Relaxed crystal structures

As2Se3 (C2/m), relaxed in HSE06+D3:
{"group": "C2/m", "cell": {"a": 13.169, "b": 3.688, "c": 9.218, "beta": 95.44}, "sites": [["As", "4i", 0.1118, 0, 0.4384], ["As", "4i", 0.2975, 0, 0.8613], ["Se", "4i", 0.1269, 0, 0.9636], ["Se", "4i", 0.2748, 0, 0.3397], ["Se", "4i", 0.4716, 0, 0.713]]}

SrIn2As2 (P63/mmc), relaxed in HSE06+D3:
{"group": "P6_3/mmc", "cell": {"a": 4.177, "c": 17.894}, "sites": [["Sr", "2a", 0, 0, 0], ["In", "4f", "2/3", "1/3", 0.1733], ["As", "4f", "1/3", "2/3", 0.1083]]}

BaIn2As2 (P63/mmc), relaxed in HSE06+D3:
{"group": "P6_3/mmc", "cell": {"a": 4.249, "c": 18.342}, "sites": [["Ba", "2a", 0, 0, 0], ["In", "4f", "2/3", "1/3", 0.1751], ["As", "4f", "1/3", "2/3", 0.1142]]}

SrIn2SbAs (P-3m1), relaxed in HSE06+D3:
{"group": "P-3m1", "cell": {"a": 4.319, "c": 18.274}, "sites": [["Sr", "1a", 0, 0, 0], ["Sr", "1b", 0, 0, 0.5], ["As", "2d", "1/3", "2/3", 0.1037], ["In", "2d", "2/3", "1/3", 0.1645], ["In", "2d", "2/3", "1/3", 0.3147], ["Sb", "2d", "1/3", "2/3", 0.3845]]}

CaIn2SbAs (P-3m1), relaxed in HSE06+D3:
{"group": "P-3m1", "cell": {"a": 4.253, "c": 17.847}, "sites": [["Ca", "1a", 0, 0, 0], ["Ca", "1b", 0, 0, 0.5], ["As", "2d", "1/3", "2/3", 0.0976], ["In", "2d", "2/3", "1/3", 0.1623], ["In", "2d", "2/3", "1/3", 0.3163], ["Sb", "2d", "1/3", "2/3", 0.3909]]}

SrCaIn4Sb2As2 (P-3m1), relaxed in HSE06+D3:
{"group": "P-3m1", "cell": {"a": 4.288, "c": 18.038}, "sites": [["Sr", "1a", 0, 0, 0], ["Ca", "1b", 0, 0, 0.5], ["As", "2d", "1/3", "2/3", 0.1055], ["In", "2d", "2/3", "1/3", 0.1676], ["In", "2d", "2/3", "1/3", 0.32], ["Sb", "2d", "1/3", "2/3", 0.3927]]}

SrCaIn4Sb2As2 (P21/m), relaxed in HSE06+D3:
{"group": "P2_1/m", "cell": {"a": 7.438, "b": 4.28, "c": 18.012, "beta": 89.97}, "sites": [["Sr", "2e", 0.2364, 0.25, 0.0045], ["Ca", "2e", 0.27, 0.25, 0.5043], ["As", "2e", 0.0803, 0.75, 0.1129], ["Sb", "2e", 0.5858, 0.25, 0.1102], ["In", "2e", 0.4045, 0.75, 0.1776], ["In", "2e", 0.9261, 0.25, 0.1789], ["In", "2e", 0.4223, 0.75, 0.3299], ["In", "2e", 0.9074, 0.25, 0.3314], ["Sb", "2e", 0.0845, 0.75, 0.4016], ["As", "2e", 0.5808, 0.25, 0.3959]]}

SrCaIn4Sb2As2 (P21/m), relaxed in HSE06+D3:
{"group": "P2_1/m", "cell": {"a": 9.754, "b": 4.312, "c": 13.039, "beta": 92.88}, "sites": [["Sr", "2e", 0.0564, 0.25, 0.3374], ["Ca", "2e", 0.6105, 0.25, 0.8903], ["In", "2e", 0.0057, 0.25, 0.8889], ["In", "2e", 0.2284, 0.25, 0.7666], ["In", "2e", 0.4625, 0.25, 0.3324], ["In", "2e", 0.6866, 0.25, 0.4728], ["Sb", "2e", 0.1688, 0.25, 0.0769], ["As", "2e", 0.1558, 0.25, 0.5706], ["Sb", "2e", 0.6205, 0.25, 0.1468], ["As", "2e", 0.705, 0.25, 0.6774]]}
